Relaxed structures from a DFT study of an ordered alloy with Bi on 1 of 16 Si sites in Si (Fd-3m); neutral Si15Bi cell of symmetry F-43m, in shear on (111) along [11-2]

They can include metastable forms, forms that only their symmetry keeps from distorting, and reference structures, such as a clean host or a free molecule. Many lattices were held, and may come from another functional.

The crystal with its guest (Si15Bi), relaxed in r2SCAN with the lattice free:
{"group": "F-43m", "cell": {"a": 11.041}, "sites": [["Bi", "4a", 0, 0, 0], ["Si", "4b", 0, 0, 0.5], ["Si", "16e", 0.1245, 0.1245, 0.6245], ["Si", "16e", 0.137, 0.137, 0.137], ["Si", "24g", 0.0019, 0.25, 0.75]]}

The crystal with its guest (Si15Bi), relaxed in r2SCAN with its shear strain held at 1.4% and its other strains free:
{"group": "Cm", "cell": {"a": 13.464, "b": 7.817, "c": 7.856, "beta": 125.52}, "sites": [["Bi", "2a", 0.4992, 0.5, 0.9986], ["Si", "2a", 0.0025, 0, 0.5022], ["Si", "2a", 0.3631, 0.5, 0.5885], ["Si", "2a", 0.3635, 0.5, 0.1379], ["Si", "2a", 0.3757, 0, 0.1272], ["Si", "2a", 0.3757, 0, 0.6246], ["Si", "2a", 0.4976, 0, 0.9975], ["Si", "2a", 0.4999, 0, 0.4999], ["Si", "4b", 0.125, 0.2513, 0.6253], ["Si", "4b", 0.1369, 0.2737, 0.1371], ["Si", "4b", 0.2497, 0.2481, 0.5012], ["Si", "4b", 0.2499, 0.2482, 0.9982]]}

The crystal with its guest (Si15Bi), relaxed in r2SCAN with its shear strain held at 3.5% and its other strains free:
{"group": "Cm", "cell": {"a": 13.384, "b": 7.834, "c": 7.93, "beta": 125.98}, "sites": [["Bi", "2a", 0.4977, 0.5, 0.9964], ["Si", "2a", 0.0033, 0, 0.5027], ["Si", "2a", 0.3633, 0.5, 0.5875], ["Si", "2a", 0.3641, 0.5, 0.1393], ["Si", "2a", 0.3759, 0, 0.1279], ["Si", "2a", 0.3759, 0, 0.6249], ["Si", "2a", 0.4969, 0, 0.9968], ["Si", "2a", 0.4999, 0, 0.4998], ["Si", "4b", 0.1258, 0.2517, 0.6264], ["Si", "4b", 0.1367, 0.2732, 0.1371], ["Si", "4b", 0.2493, 0.2481, 0.5002], ["Si", "4b", 0.2497, 0.2484, 0.9986]]}

The crystal with its guest (Si15Bi), relaxed in r2SCAN with its shear strain held at 7% and its other strains free:
{"group": "Cm", "cell": {"a": 13.277, "b": 7.852, "c": 8.061, "beta": 126.89}, "sites": [["Bi", "2a", 0.0054, 0, 0.0072], ["Si", "2a", 0.0003, 0.5, 0.5004], ["Si", "2a", 0.0043, 0.5, 0.0043], ["Si", "2a", 0.1234, 0.5, 0.3748], ["Si", "2a", 0.1234, 0.5, 0.8709], ["Si", "2a", 0.1349, 0, 0.8583], ["Si", "2a", 0.1361, 0, 0.4135], ["Si", "2a", 0.4952, 0.5, 0.4959], ["Si", "4b", 0.2509, 0.2515, 0.0009], ["Si", "4b", 0.2514, 0.2519, 0.5016], ["Si", "4b", 0.3637, 0.2281, 0.8632], ["Si", "4b", 0.3725, 0.2476, 0.3718]]}

The crystal with its guest (Si15Bi), relaxed in r2SCAN with its shear strain held at 10.5% and its other strains free:
{"group": "Cm", "cell": {"a": 13.193, "b": 7.857, "c": 8.197, "beta": 127.88}, "sites": [["Bi", "2a", 0.4901, 0.5, 0.9886], ["Si", "2a", 0.0064, 0, 0.5057], ["Si", "2a", 0.3649, 0.5, 0.5858], ["Si", "2a", 0.3659, 0.5, 0.1446], ["Si", "2a", 0.3778, 0, 0.6259], ["Si", "2a", 0.3779, 0, 0.1308], ["Si", "2a", 0.4947, 0, 0.9946], ["Si", "2a", 0.4994, 0, 0.4993], ["Si", "4b", 0.1296, 0.2532, 0.6303], ["Si", "4b", 0.1358, 0.2699, 0.1363], ["Si", "4b", 0.2478, 0.2479, 0.4965], ["Si", "4b", 0.2483, 0.2483, 0.9993]]}

The crystal with its guest (Si15Bi), relaxed in r2SCAN with its shear strain held at 14% and its other strains free:
{"group": "Cm", "cell": {"a": 13.105, "b": 7.87, "c": 8.328, "beta": 128.86}, "sites": [["Bi", "2a", 0.486, 0.5, 0.9847], ["Si", "2a", 0.0076, 0, 0.5068], ["Si", "2a", 0.3657, 0.5, 0.5856], ["Si", "2a", 0.3665, 0.5, 0.1464], ["Si", "2a", 0.379, 0, 0.6269], ["Si", "2a", 0.3791, 0, 0.1321], ["Si", "2a", 0.494, 0, 0.9939], ["Si", "2a", 0.4992, 0, 0.499], ["Si", "4b", 0.1314, 0.2539, 0.6321], ["Si", "4b", 0.1356, 0.268, 0.136], ["Si", "4b", 0.247, 0.2476, 0.4949], ["Si", "4b", 0.2475, 0.248, 0.9993]]}

The crystal with its guest (Si15Bi), relaxed in r2SCAN with its shear strain held at 17.5% and its other strains free:
{"group": "Cm", "cell": {"a": 13.026, "b": 7.886, "c": 8.457, "beta": 129.89}, "sites": [["Bi", "2a", 0.4833, 0.5, 0.9821], ["Si", "2a", 0.0078, 0, 0.5071], ["Si", "2a", 0.3663, 0.5, 0.586], ["Si", "2a", 0.3672, 0.5, 0.1473], ["Si", "2a", 0.38, 0, 0.6279], ["Si", "2a", 0.3802, 0, 0.1331], ["Si", "2a", 0.4934, 0, 0.9932], ["Si", "2a", 0.4986, 0, 0.4984], ["Si", "4b", 0.1326, 0.2542, 0.6332], ["Si", "4b", 0.1362, 0.267, 0.1366], ["Si", "4b", 0.2461, 0.2474, 0.4939], ["Si", "4b", 0.2467, 0.2478, 0.9987]]}

The crystal with its guest (Si15Bi), relaxed in r2SCAN with its shear strain held at 21% and its other strains free:
{"group": "Cm", "cell": {"a": 12.948, "b": 7.909, "c": 8.581, "beta": 130.97}, "sites": [["Bi", "2a", 0.4813, 0.5, 0.9798], ["Si", "2a", 0.0076, 0, 0.5071], ["Si", "2a", 0.3668, 0.5, 0.5866], ["Si", "2a", 0.3679, 0.5, 0.1477], ["Si", "2a", 0.3809, 0, 0.6288], ["Si", "2a", 0.3811, 0, 0.1339], ["Si", "2a", 0.4927, 0, 0.9926], ["Si", "2a", 0.4979, 0, 0.4978], ["Si", "4b", 0.1336, 0.2545, 0.6341], ["Si", "4b", 0.1371, 0.2665, 0.1375], ["Si", "4b", 0.2453, 0.2472, 0.4932], ["Si", "4b", 0.246, 0.2476, 0.998]]}

The crystal with its guest (Si15Bi), relaxed in r2SCAN with its shear strain held at 24.5% and its other strains free:
{"group": "Cm", "cell": {"a": 12.878, "b": 7.933, "c": 8.704, "beta": 132.08}, "sites": [["Bi", "2a", 0.0211, 0, 0.0222], ["Si", "2a", 0.0029, 0.5, 0.503], ["Si", "2a", 0.0079, 0.5, 0.008], ["Si", "2a", 0.1179, 0.5, 0.8653], ["Si", "2a", 0.118, 0.5, 0.3701], ["Si", "2a", 0.1319, 0, 0.8522], ["Si", "2a", 0.1327, 0, 0.4126], ["Si", "2a", 0.4927, 0.5, 0.4932], ["Si", "4b", 0.2549, 0.2526, 0.0029], ["Si", "4b", 0.2554, 0.2529, 0.5074], ["Si", "4b", 0.3617, 0.234, 0.8614], ["Si", "4b", 0.3654, 0.2454, 0.365]]}

The crystal with its guest (Si15Bi), relaxed in r2SCAN with its shear strain held at 28% and its other strains free:
{"group": "Cm", "cell": {"a": 12.814, "b": 7.956, "c": 8.824, "beta": 133.23}, "sites": [["Bi", "2a", 0.4748, 0.5, 0.9744], ["Si", "2a", 0.0075, 0, 0.5071], ["Si", "2a", 0.368, 0.5, 0.5872], ["Si", "2a", 0.3681, 0.5, 0.1489], ["Si", "2a", 0.3835, 0, 0.631], ["Si", "2a", 0.3836, 0, 0.1363], ["Si", "2a", 0.491, 0, 0.9908], ["Si", "2a", 0.4966, 0, 0.4965], ["Si", "4b", 0.1363, 0.2548, 0.6365], ["Si", "4b", 0.139, 0.2654, 0.1393], ["Si", "4b", 0.244, 0.247, 0.4918], ["Si", "4b", 0.2442, 0.247, 0.9963]]}

The crystal with its guest (Si15Bi), relaxed in r2SCAN with its shear strain held at 31.5% and its other strains free:
{"group": "Cm", "cell": {"a": 12.756, "b": 7.979, "c": 8.942, "beta": 134.39}, "sites": [["Bi", "2a", 0.4707, 0.5, 0.9705], ["Si", "2a", 0.0084, 0, 0.5082], ["Si", "2a", 0.3687, 0.5, 0.1507], ["Si", "2a", 0.3689, 0.5, 0.587], ["Si", "2a", 0.3847, 0, 0.6318], ["Si", "2a", 0.3848, 0, 0.1379], ["Si", "2a", 0.4891, 0, 0.989], ["Si", "2a", 0.4958, 0, 0.4957], ["Si", "4b", 0.1385, 0.2553, 0.6386], ["Si", "4b", 0.1397, 0.2653, 0.1399], ["Si", "4b", 0.2431, 0.247, 0.9954], ["Si", "4b", 0.2431, 0.247, 0.4907]]}

The crystal with its guest (Si15Bi), relaxed in r2SCAN with its shear strain held at 35% and its other strains free:
{"group": "Cm", "cell": {"a": 12.688, "b": 8.002, "c": 8.898, "beta": 134.42}, "sites": [["Bi", "2a", 0.0002, 0, 0.0329], ["Si", "2a", 0, 0, 0.5057], ["Si", "2a", 0.0001, 0.5, 0.0137], ["Si", "2a", 0.0002, 0.5, 0.4899], ["Si", "2a", 0.2168, 0.5, 0.8464], ["Si", "2a", 0.2464, 0, 0.8611], ["Si", "2a", 0.2535, 0.5, 0.3683], ["Si", "2a", 0.2832, 0, 0.413], ["Si", "4b", 0.2473, 0.2475, 0.0053], ["Si", "4b", 0.2528, 0.2525, 0.5109], ["Si", "4b", 0.4999, 0.2342, 0.8594], ["Si", "4b", 0.4999, 0.2562, 0.3589]]}

The crystal with its guest (Si15Bi), relaxed in r2SCAN with its shear strain held at 38.5% and its other strains free:
{"group": "Cm", "cell": {"a": 12.593, "b": 8.019, "c": 8.681, "beta": 133.19}, "sites": [["Bi", "2a", 0.0005, 0, 0.0359], ["Si", "2a", 0.0001, 0, 0.508], ["Si", "2a", 0.0002, 0.5, 0.0175], ["Si", "2a", 0.0006, 0.5, 0.4877], ["Si", "2a", 0.2154, 0.5, 0.8428], ["Si", "2a", 0.2457, 0, 0.8606], ["Si", "2a", 0.2539, 0.5, 0.3689], ["Si", "2a", 0.2841, 0, 0.4113], ["Si", "4b", 0.2469, 0.2483, 0.0065], ["Si", "4b", 0.2533, 0.2516, 0.5131], ["Si", "4b", 0.4996, 0.2331, 0.858], ["Si", "4b", 0.4998, 0.2575, 0.356]]}

The crystal with its guest (Si15Bi), relaxed in r2SCAN with its shear strain held at 42% and its other strains free:
{"group": "Cm", "cell": {"a": 12.493, "b": 8.044, "c": 8.456, "beta": 131.94}, "sites": [["Bi", "2a", 0.0009, 0, 0.0383], ["Si", "2a", 0.0002, 0.5, 0.0207], ["Si", "2a", 0.0004, 0, 0.5108], ["Si", "2a", 0.0009, 0.5, 0.4868], ["Si", "2a", 0.2152, 0.5, 0.8407], ["Si", "2a", 0.2456, 0, 0.8599], ["Si", "2a", 0.2539, 0.5, 0.3684], ["Si", "2a", 0.2842, 0, 0.4092], ["Si", "4b", 0.247, 0.2489, 0.0083], ["Si", "4b", 0.2533, 0.251, 0.5148], ["Si", "4b", 0.4994, 0.2318, 0.8557], ["Si", "4b", 0.4997, 0.2583, 0.3538]]}

The crystal with its guest (Si15Bi), relaxed in r2SCAN with its shear strain held at 45.5% and its other strains free:
{"group": "Cm", "cell": {"a": 12.383, "b": 8.073, "c": 8.229, "beta": 130.6}, "sites": [["Bi", "2a", 0.0015, 0, 0.0395], ["Si", "2a", 0.0005, 0.5, 0.0224], ["Si", "2a", 0.0009, 0, 0.5152], ["Si", "2a", 0.0009, 0.5, 0.4877], ["Si", "2a", 0.2147, 0.5, 0.8393], ["Si", "2a", 0.2464, 0, 0.8596], ["Si", "2a", 0.253, 0.5, 0.3665], ["Si", "2a", 0.2835, 0, 0.4075], ["Si", "4b", 0.2479, 0.249, 0.0108], ["Si", "4b", 0.2527, 0.2508, 0.516], ["Si", "4b", 0.4993, 0.2307, 0.8515], ["Si", "4b", 0.4995, 0.2589, 0.3528]]}

The crystal with its guest (Si15Bi), relaxed in r2SCAN with its shear strain held at 49% and its other strains free:
{"group": "Cm", "cell": {"a": 12.282, "b": 8.081, "c": 8.009, "beta": 129.22}, "sites": [["Bi", "2a", 0.4977, 0.5, 0.9601], ["Si", "2a", 0.2186, 0.5, 0.5962], ["Si", "2a", 0.2494, 0, 0.6381], ["Si", "2a", 0.2517, 0.5, 0.1403], ["Si", "2a", 0.2862, 0, 0.1622], ["Si", "2a", 0.4979, 0.5, 0.4769], ["Si", "2a", 0.4995, 0, 0.5111], ["Si", "2a", 0.4996, 0, 0.9778], ["Si", "4b", 0.0008, 0.2403, 0.6477], ["Si", "4b", 0.0009, 0.2705, 0.1555], ["Si", "4b", 0.2477, 0.2491, 0.481], ["Si", "4b", 0.2504, 0.251, 0.9845]]}

The crystal with its guest (Si15Bi), relaxed in r2SCAN with its shear strain held at 47.25% and its other strains free:
{"group": "Cm", "cell": {"a": 12.332, "b": 8.079, "c": 8.118, "beta": 129.92}, "sites": [["Bi", "2a", 0.0019, 0, 0.04], ["Si", "2a", 0.0006, 0.5, 0.022], ["Si", "2a", 0.0006, 0.5, 0.4884], ["Si", "2a", 0.0012, 0, 0.519], ["Si", "2a", 0.2143, 0.5, 0.8388], ["Si", "2a", 0.2475, 0, 0.8595], ["Si", "2a", 0.2518, 0.5, 0.3644], ["Si", "2a", 0.2826, 0, 0.4061], ["Si", "4b", 0.2489, 0.2489, 0.013], ["Si", "4b", 0.2523, 0.2509, 0.5172], ["Si", "4b", 0.4993, 0.2304, 0.8481], ["Si", "4b", 0.4993, 0.2592, 0.3527]]}

The crystal with its guest (Si15Bi), relaxed in r2SCAN with its shear strain held at 46.37% and its other strains free:
{"group": "Cm", "cell": {"a": 12.355, "b": 8.075, "c": 8.175, "beta": 130.24}, "sites": [["Bi", "2a", 0.0018, 0, 0.0395], ["Si", "2a", 0.0006, 0.5, 0.0218], ["Si", "2a", 0.0007, 0.5, 0.4885], ["Si", "2a", 0.001, 0, 0.5172], ["Si", "2a", 0.2146, 0.5, 0.8393], ["Si", "2a", 0.2471, 0, 0.8596], ["Si", "2a", 0.2523, 0.5, 0.3653], ["Si", "2a", 0.2829, 0, 0.407], ["Si", "4b", 0.2485, 0.2489, 0.0118], ["Si", "4b", 0.2524, 0.251, 0.5164], ["Si", "4b", 0.4993, 0.2306, 0.8496], ["Si", "4b", 0.4994, 0.259, 0.3531]]}

The crystal with its guest (Si15Bi), relaxed in r2SCAN with its shear strain held at 44.01% and its other strains free:
{"group": "Cm", "cell": {"a": 12.438, "b": 8.053, "c": 8.33, "beta": 131.2}, "sites": [["Bi", "2a", 0.0013, 0, 0.039], ["Si", "2a", 0.0003, 0.5, 0.0205], ["Si", "2a", 0.0006, 0, 0.5137], ["Si", "2a", 0.0008, 0.5, 0.4881], ["Si", "2a", 0.2151, 0.5, 0.8405], ["Si", "2a", 0.2462, 0, 0.8595], ["Si", "2a", 0.2532, 0.5, 0.3664], ["Si", "2a", 0.2838, 0, 0.4089], ["Si", "4b", 0.2478, 0.2487, 0.0101], ["Si", "4b", 0.2526, 0.2513, 0.5151], ["Si", "4b", 0.4993, 0.2316, 0.8527], ["Si", "4b", 0.4996, 0.2585, 0.3538]]}

The crystal with its guest (Si15Bi), relaxed in PBEsol with the lattice free:
{"group": "F-43m", "cell": {"a": 11.026}, "sites": [["Bi", "4a", 0, 0, 0], ["Si", "4b", 0, 0, 0.5], ["Si", "16e", 0.1244, 0.1244, 0.6244], ["Si", "16e", 0.1373, 0.1373, 0.1373], ["Si", "24g", 0.0025, 0.25, 0.75]]}

The crystal with its guest (Si15Bi), relaxed in PBEsol with its shear strain held at 1.4% and its other strains free:
{"group": "Cm", "cell": {"a": 13.445, "b": 7.806, "c": 7.845, "beta": 125.52}, "sites": [["Bi", "2a", 0.0008, 0, 0.0014], ["Si", "2a", 0.0001, 0.5, 0.5002], ["Si", "2a", 0.003, 0.5, 0.0031], ["Si", "2a", 0.1242, 0.5, 0.3754], ["Si", "2a", 0.1242, 0.5, 0.8725], ["Si", "2a", 0.1369, 0, 0.8618], ["Si", "2a", 0.1372, 0, 0.4124], ["Si", "2a", 0.497, 0.5, 0.4973], ["Si", "4b", 0.2501, 0.2523, 0.0023], ["Si", "4b", 0.2503, 0.2525, 0.4983], ["Si", "4b", 0.3628, 0.2256, 0.8626], ["Si", "4b", 0.3751, 0.2485, 0.3748]]}

The crystal with its guest (Si15Bi), relaxed in PBEsol with its shear strain held at 3.5% and its other strains free:
{"group": "Cm", "cell": {"a": 13.365, "b": 7.822, "c": 7.919, "beta": 125.98}, "sites": [["Bi", "2a", 0.0025, 0, 0.004], ["Si", "2a", 0.0002, 0.5, 0.5003], ["Si", "2a", 0.0037, 0.5, 0.0037], ["Si", "2a", 0.1239, 0.5, 0.3751], ["Si", "2a", 0.124, 0.5, 0.8718], ["Si", "2a", 0.1362, 0, 0.8604], ["Si", "2a", 0.1371, 0, 0.4137], ["Si", "2a", 0.496, 0.5, 0.4966], ["Si", "4b", 0.2503, 0.2521, 0.0018], ["Si", "4b", 0.2507, 0.2525, 0.4994], ["Si", "4b", 0.363, 0.2263, 0.8626], ["Si", "4b", 0.3741, 0.248, 0.3735]]}

The crystal with its guest (Si15Bi), relaxed in PBEsol with its shear strain held at 7% and its other strains free:
{"group": "Cm", "cell": {"a": 13.26, "b": 7.839, "c": 8.05, "beta": 126.9}, "sites": [["Bi", "2a", 0.4934, 0.5, 0.9913], ["Si", "2a", 0.0059, 0, 0.5052], ["Si", "2a", 0.3631, 0.5, 0.5841], ["Si", "2a", 0.3647, 0.5, 0.1426], ["Si", "2a", 0.377, 0, 0.1296], ["Si", "2a", 0.3771, 0, 0.6257], ["Si", "2a", 0.4953, 0, 0.9953], ["Si", "2a", 0.4996, 0, 0.4995], ["Si", "4b", 0.1279, 0.2528, 0.6288], ["Si", "4b", 0.1364, 0.2718, 0.137], ["Si", "4b", 0.2485, 0.2473, 0.4986], ["Si", "4b", 0.2491, 0.2479, 0.9989]]}

The crystal with its guest (Si15Bi), relaxed in PBEsol with its shear strain held at 10.5% and its other strains free:
{"group": "Cm", "cell": {"a": 13.176, "b": 7.843, "c": 8.185, "beta": 127.91}, "sites": [["Bi", "2a", 0.487, 0.5, 0.9853], ["Si", "2a", 0.0084, 0, 0.5078], ["Si", "2a", 0.3638, 0.5, 0.582], ["Si", "2a", 0.3652, 0.5, 0.1464], ["Si", "2a", 0.3786, 0, 0.6268], ["Si", "2a", 0.3787, 0, 0.1315], ["Si", "2a", 0.4946, 0, 0.9945], ["Si", "2a", 0.4996, 0, 0.4995], ["Si", "4b", 0.1307, 0.254, 0.6315], ["Si", "4b", 0.1354, 0.2688, 0.1359], ["Si", "4b", 0.2476, 0.2469, 0.4961], ["Si", "4b", 0.2483, 0.2474, 0.9995]]}

The crystal with its guest (Si15Bi), relaxed in PBEsol with its shear strain held at 14% and its other strains free:
{"group": "Cm", "cell": {"a": 13.088, "b": 7.853, "c": 8.314, "beta": 128.91}, "sites": [["Bi", "2a", 0.4804, 0.5, 0.9789], ["Si", "2a", 0.0107, 0, 0.5101], ["Si", "2a", 0.3642, 0.5, 0.5799], ["Si", "2a", 0.3655, 0.5, 0.1494], ["Si", "2a", 0.3803, 0, 0.6282], ["Si", "2a", 0.3805, 0, 0.1334], ["Si", "2a", 0.4944, 0, 0.9942], ["Si", "2a", 0.4998, 0, 0.4996], ["Si", "4b", 0.1334, 0.2549, 0.6342], ["Si", "4b", 0.1345, 0.2656, 0.1349], ["Si", "4b", 0.2467, 0.2463, 0.494], ["Si", "4b", 0.2475, 0.2468, 0]]}

The crystal with its guest (Si15Bi), relaxed in PBEsol with its shear strain held at 17.5% and its other strains free:
{"group": "Cm", "cell": {"a": 13.002, "b": 7.869, "c": 8.439, "beta": 129.94}, "sites": [["Bi", "2a", 0.4762, 0.5, 0.9751], ["Si", "2a", 0.0113, 0, 0.5106], ["Si", "2a", 0.3648, 0.5, 0.5801], ["Si", "2a", 0.3655, 0.5, 0.15], ["Si", "2a", 0.3816, 0, 0.6297], ["Si", "2a", 0.382, 0, 0.1347], ["Si", "2a", 0.4942, 0, 0.9939], ["Si", "2a", 0.4994, 0, 0.4993], ["Si", "4b", 0.1348, 0.264, 0.1352], ["Si", "4b", 0.1351, 0.2553, 0.6357], ["Si", "4b", 0.2459, 0.2459, 0.4929], ["Si", "4b", 0.2466, 0.2462, 0.9994]]}

The crystal with its guest (Si15Bi), relaxed in PBEsol with its shear strain held at 21% and its other strains free:
{"group": "Cm", "cell": {"a": 12.917, "b": 7.892, "c": 8.559, "beta": 131.02}, "sites": [["Bi", "2a", 0.4738, 0.5, 0.9726], ["Si", "2a", 0.0111, 0, 0.5104], ["Si", "2a", 0.365, 0.5, 0.5806], ["Si", "2a", 0.3658, 0.5, 0.1499], ["Si", "2a", 0.3829, 0, 0.6311], ["Si", "2a", 0.3832, 0, 0.1356], ["Si", "2a", 0.4937, 0, 0.9934], ["Si", "2a", 0.4985, 0, 0.4984], ["Si", "4b", 0.136, 0.2634, 0.1364], ["Si", "4b", 0.1362, 0.2555, 0.6368], ["Si", "4b", 0.2451, 0.2456, 0.4923], ["Si", "4b", 0.2457, 0.2459, 0.9984]]}

The crystal with its guest (Si15Bi), relaxed in PBEsol with its shear strain held at 24.5% and its other strains free:
{"group": "Cm", "cell": {"a": 12.843, "b": 7.906, "c": 8.679, "beta": 132.13}, "sites": [["Bi", "2a", 0.0299, 0, 0.0309], ["Si", "2a", 0.0021, 0.5, 0.5022], ["Si", "2a", 0.0074, 0.5, 0.0077], ["Si", "2a", 0.1151, 0.5, 0.8626], ["Si", "2a", 0.1153, 0.5, 0.3674], ["Si", "2a", 0.134, 0, 0.8494], ["Si", "2a", 0.1348, 0, 0.4195], ["Si", "2a", 0.489, 0.5, 0.4894], ["Si", "4b", 0.2554, 0.2545, 0.0027], ["Si", "4b", 0.2559, 0.2548, 0.5086], ["Si", "4b", 0.3621, 0.2443, 0.3616], ["Si", "4b", 0.3628, 0.2371, 0.8625]]}

The crystal with its guest (Si15Bi), relaxed in PBEsol with its shear strain held at 31.5% and its other strains free:
{"group": "Cm", "cell": {"a": 12.705, "b": 7.943, "c": 8.909, "beta": 134.43}, "sites": [["Bi", "2a", 0.0377, 0, 0.0379], ["Si", "2a", 0.0043, 0.5, 0.5042], ["Si", "2a", 0.0145, 0.5, 0.0146], ["Si", "2a", 0.1135, 0.5, 0.8597], ["Si", "2a", 0.114, 0.5, 0.3677], ["Si", "2a", 0.1311, 0, 0.8439], ["Si", "2a", 0.1314, 0, 0.4187], ["Si", "2a", 0.484, 0.5, 0.4841], ["Si", "4b", 0.258, 0.2537, 0.0045], ["Si", "4b", 0.2583, 0.2536, 0.5119], ["Si", "4b", 0.3561, 0.242, 0.3559], ["Si", "4b", 0.3623, 0.2356, 0.8623]]}

The crystal with its guest (Si15Bi), relaxed in PBEsol with its shear strain held at 35% and its other strains free:
{"group": "Cm", "cell": {"a": 12.633, "b": 7.949, "c": 8.853, "beta": 134.4}, "sites": [["Bi", "2a", 0.0001, 0, 0.0389], ["Si", "2a", 0, 0, 0.507], ["Si", "2a", 0, 0.5, 0.0188], ["Si", "2a", 0.0002, 0.5, 0.4828], ["Si", "2a", 0.2128, 0.5, 0.8417], ["Si", "2a", 0.2459, 0, 0.8592], ["Si", "2a", 0.254, 0.5, 0.3675], ["Si", "2a", 0.2872, 0, 0.4161], ["Si", "4b", 0.2466, 0.2471, 0.0066], ["Si", "4b", 0.2534, 0.2529, 0.5135], ["Si", "4b", 0.4999, 0.2591, 0.3538], ["Si", "4b", 0.4999, 0.2335, 0.8601]]}

The crystal with its guest (Si15Bi), relaxed in PBEsol with its shear strain held at 38.5% and its other strains free:
{"group": "Cm", "cell": {"a": 12.534, "b": 7.97, "c": 8.626, "beta": 133.21}, "sites": [["Bi", "2a", 0.0006, 0, 0.0396], ["Si", "2a", 0.0003, 0.5, 0.0214], ["Si", "2a", 0.0004, 0.5, 0.4833], ["Si", "2a", 0.2133, 0.5, 0.8411], ["Si", "2a", 0.2461, 0, 0.8579], ["Si", "2a", 0.2536, 0.5, 0.3665], ["Si", "2a", 0.2866, 0, 0.4141], ["Si", "2a", 0.4999, 0.5, 0.5102], ["Si", "4b", 0.2473, 0.2471, 0.009], ["Si", "4b", 0.2528, 0.2525, 0.5151], ["Si", "4b", 0.4996, 0.2595, 0.3524], ["Si", "4b", 0.4998, 0.2319, 0.8565]]}

The crystal with its guest (Si15Bi), relaxed in PBEsol with its shear strain held at 28% and its other strains free:
{"group": "Cm", "cell": {"a": 12.768, "b": 7.924, "c": 8.794, "beta": 133.27}, "sites": [["Bi", "2a", 0.4656, 0.5, 0.9649], ["Si", "2a", 0.0136, 0, 0.5132], ["Si", "2a", 0.3668, 0.5, 0.5805], ["Si", "2a", 0.3672, 0.5, 0.1533], ["Si", "2a", 0.3852, 0, 0.6323], ["Si", "2a", 0.3861, 0, 0.1393], ["Si", "2a", 0.4892, 0, 0.9888], ["Si", "2a", 0.4973, 0, 0.4973], ["Si", "4b", 0.137, 0.2633, 0.1372], ["Si", "4b", 0.1411, 0.2568, 0.6415], ["Si", "4b", 0.2429, 0.2458, 0.4896], ["Si", "4b", 0.2436, 0.2457, 0.9968]]}

The crystal with its guest (Si15Bi), relaxed in RPBE with the lattice free:
{"group": "F-43m", "cell": {"a": 11.167}, "sites": [["Bi", "4a", 0, 0, 0], ["Si", "4b", 0, 0, 0.5], ["Si", "16e", 0.1245, 0.1245, 0.3755], ["Si", "16e", 0.1374, 0.1374, 0.8626], ["Si", "24g", 0.0019, 0.25, 0.25]]}

The crystal with its guest (Si15Bi), relaxed in RPBE with its shear strain held at 1.4% and its other strains free:
{"group": "Cm", "cell": {"a": 13.616, "b": 7.906, "c": 7.945, "beta": 125.52}, "sites": [["Bi", "2a", 0.4993, 0.5, 0.9987], ["Si", "2a", 0.0023, 0, 0.502], ["Si", "2a", 0.3627, 0.5, 0.5872], ["Si", "2a", 0.363, 0.5, 0.1383], ["Si", "2a", 0.3757, 0, 0.1272], ["Si", "2a", 0.3757, 0, 0.6247], ["Si", "2a", 0.4977, 0, 0.9976], ["Si", "2a", 0.4999, 0, 0.4998], ["Si", "4b", 0.1249, 0.2513, 0.6252], ["Si", "4b", 0.1374, 0.2747, 0.1376], ["Si", "4b", 0.2497, 0.2481, 0.5011], ["Si", "4b", 0.2499, 0.2483, 0.9983]]}

The crystal with its guest (Si15Bi), relaxed in RPBE with its shear strain held at 3.5% and its other strains free:
{"group": "Cm", "cell": {"a": 13.536, "b": 7.921, "c": 8.021, "beta": 125.97}, "sites": [["Bi", "2a", 0.0021, 0, 0.0035], ["Si", "2a", 0.0002, 0.5, 0.5003], ["Si", "2a", 0.003, 0.5, 0.003], ["Si", "2a", 0.1241, 0.5, 0.3751], ["Si", "2a", 0.1241, 0.5, 0.8721], ["Si", "2a", 0.1364, 0, 0.8605], ["Si", "2a", 0.1372, 0, 0.4137], ["Si", "2a", 0.4969, 0.5, 0.4975], ["Si", "4b", 0.2503, 0.2515, 0.0014], ["Si", "4b", 0.2506, 0.2519, 0.4998], ["Si", "4b", 0.3628, 0.2259, 0.8623], ["Si", "4b", 0.3743, 0.2484, 0.3737]]}

The crystal with its guest (Si15Bi), relaxed in RPBE with its shear strain held at 7% and its other strains free:
{"group": "Cm", "cell": {"a": 13.427, "b": 7.939, "c": 8.153, "beta": 126.87}, "sites": [["Bi", "2a", 0.4946, 0.5, 0.9926], ["Si", "2a", 0.0044, 0, 0.5037], ["Si", "2a", 0.3631, 0.5, 0.5848], ["Si", "2a", 0.3645, 0.5, 0.1419], ["Si", "2a", 0.3767, 0, 0.1292], ["Si", "2a", 0.3767, 0, 0.6255], ["Si", "2a", 0.4961, 0, 0.9961], ["Si", "2a", 0.4997, 0, 0.4996], ["Si", "4b", 0.1274, 0.2522, 0.6281], ["Si", "4b", 0.1369, 0.2726, 0.1376], ["Si", "4b", 0.2486, 0.2479, 0.4985], ["Si", "4b", 0.2492, 0.2485, 0.9991]]}

The crystal with its guest (Si15Bi), relaxed in RPBE with its shear strain held at 10.5% and its other strains free:
{"group": "Cm", "cell": {"a": 13.34, "b": 7.946, "c": 8.29, "beta": 127.86}, "sites": [["Bi", "2a", 0.4903, 0.5, 0.9887], ["Si", "2a", 0.0059, 0, 0.5053], ["Si", "2a", 0.364, 0.5, 0.5843], ["Si", "2a", 0.3652, 0.5, 0.1445], ["Si", "2a", 0.378, 0, 0.6262], ["Si", "2a", 0.378, 0, 0.1308], ["Si", "2a", 0.4952, 0, 0.9951], ["Si", "2a", 0.4995, 0, 0.4993], ["Si", "4b", 0.1294, 0.2531, 0.63], ["Si", "4b", 0.1365, 0.2705, 0.137], ["Si", "4b", 0.2478, 0.2477, 0.4966], ["Si", "4b", 0.2483, 0.2481, 0.9992]]}
